Relaxed structures: Ru2AuAl3

In Ru2AuAl3, every Au atom was replaced by Zn, Pd or Cd. Each began in the structure of Ru2AuAl3, and the atoms and the lattice relaxed within its symmetry.

Ru2AuAl3 (Cmmm), relaxed in PBEsol (our DFT code):
{"group": "Cmmm", "cell": {"a": 4.198, "b": 12.711, "c": 3.102}, "sites": [["Al", "2c", 0, 0.5, 0.5], ["Al", "4j", 0, 0.1788, 0.5], ["Au", "2a", 0, 0, 0], ["Ru", "4i", 0, 0.3398, 0]]}

Ru2AuAl3 (Cmmm), relaxed in LDA (VASP):
{"group": "Cmmm", "cell": {"a": 4.173, "b": 12.643, "c": 3.086}, "sites": [["Al", "2c", 0, 0.5, 0.5], ["Al", "4j", 0, 0.1787, 0.5], ["Au", "2a", 0, 0, 0], ["Ru", "4i", 0, 0.3398, 0]]}

Ru2ZnAl3 (Cmmm), unstable to distortion according to a learned potential, relaxed in PBEsol (our DFT code):
{"group": "Cmmm", "cell": {"a": 4.165, "b": 12.649, "c": 3.069}, "sites": [["Al", "2c", 0, 0.5, 0.5], ["Al", "4j", 0, 0.1769, 0.5], ["Ru", "4i", 0, 0.341, 0], ["Zn", "2a", 0, 0, 0]]}

Ru2ZnAl3 (Cmmm), unstable to distortion according to a learned potential, relaxed in LDA (VASP):
{"group": "Cmmm", "cell": {"a": 4.137, "b": 12.566, "c": 3.053}, "sites": [["Al", "2c", 0, 0.5, 0.5], ["Al", "4j", 0, 0.1765, 0.5], ["Ru", "4i", 0, 0.3409, 0], ["Zn", "2a", 0, 0, 0]]}

Ru2PdAl3 (Cmmm), relaxed in PBEsol (our DFT code):
{"group": "Cmmm", "cell": {"a": 4.181, "b": 12.602, "c": 3.04}, "sites": [["Al", "2c", 0, 0.5, 0.5], ["Al", "4j", 0, 0.1738, 0.5], ["Pd", "2a", 0, 0, 0], ["Ru", "4i", 0, 0.3383, 0]]}

Ru2PdAl3 (Cmmm), relaxed in LDA (VASP):
{"group": "Cmmm", "cell": {"a": 4.156, "b": 12.529, "c": 3.025}, "sites": [["Al", "2c", 0, 0.5, 0.5], ["Al", "4j", 0, 0.1737, 0.5], ["Pd", "2a", 0, 0, 0], ["Ru", "4i", 0, 0.3383, 0]]}

Ru2CdAl3 (Cmmm), relaxed in PBEsol (our DFT code):
{"group": "Cmmm", "cell": {"a": 4.296, "b": 13.023, "c": 3.084}, "sites": [["Al", "2c", 0, 0.5, 0.5], ["Al", "4j", 0, 0.184, 0.5], ["Cd", "2a", 0, 0, 0], ["Ru", "4i", 0, 0.3411, 0]]}

Ru2CdAl3 (Cmmm), relaxed in LDA (VASP):
{"group": "Cmmm", "cell": {"a": 4.267, "b": 12.943, "c": 3.068}, "sites": [["Al", "2c", 0, 0.5, 0.5], ["Al", "4j", 0, 0.1838, 0.5], ["Cd", "2a", 0, 0, 0], ["Ru", "4i", 0, 0.3409, 0]]}

Ru2ZnAl3 (Cmmm), held on the lattice of Ru2AuAl3, relaxed in r2SCAN (our DFT code):
{"group": "Cmmm", "cell": {"a": 4.207, "b": 12.738, "c": 3.109}, "sites": [["Al", "2c", 0, 0.5, 0.5], ["Al", "4j", 0, 0.1775, 0.5], ["Ru", "4i", 0, 0.341, 0], ["Zn", "2a", 0, 0, 0]]}

Ru2ZnAl3 (Cmmm), held on the lattice of Ru2AuAl3, relaxed in PBEsol (our DFT code):
{"group": "Cmmm", "cell": {"a": 4.198, "b": 12.711, "c": 3.102}, "sites": [["Al", "2c", 0, 0.5, 0.5], ["Al", "4j", 0, 0.1774, 0.5], ["Ru", "4i", 0, 0.3411, 0], ["Zn", "2a", 0, 0, 0]]}

Ru2ZnAl3 (Cmmm), held on the lattice of Ru2AuAl3, relaxed in LDA (VASP):
{"group": "Cmmm", "cell": {"a": 4.173, "b": 12.643, "c": 3.086}, "sites": [["Al", "2c", 0, 0.5, 0.5], ["Al", "4j", 0, 0.1771, 0.5], ["Ru", "4i", 0, 0.3411, 0], ["Zn", "2a", 0, 0, 0]]}
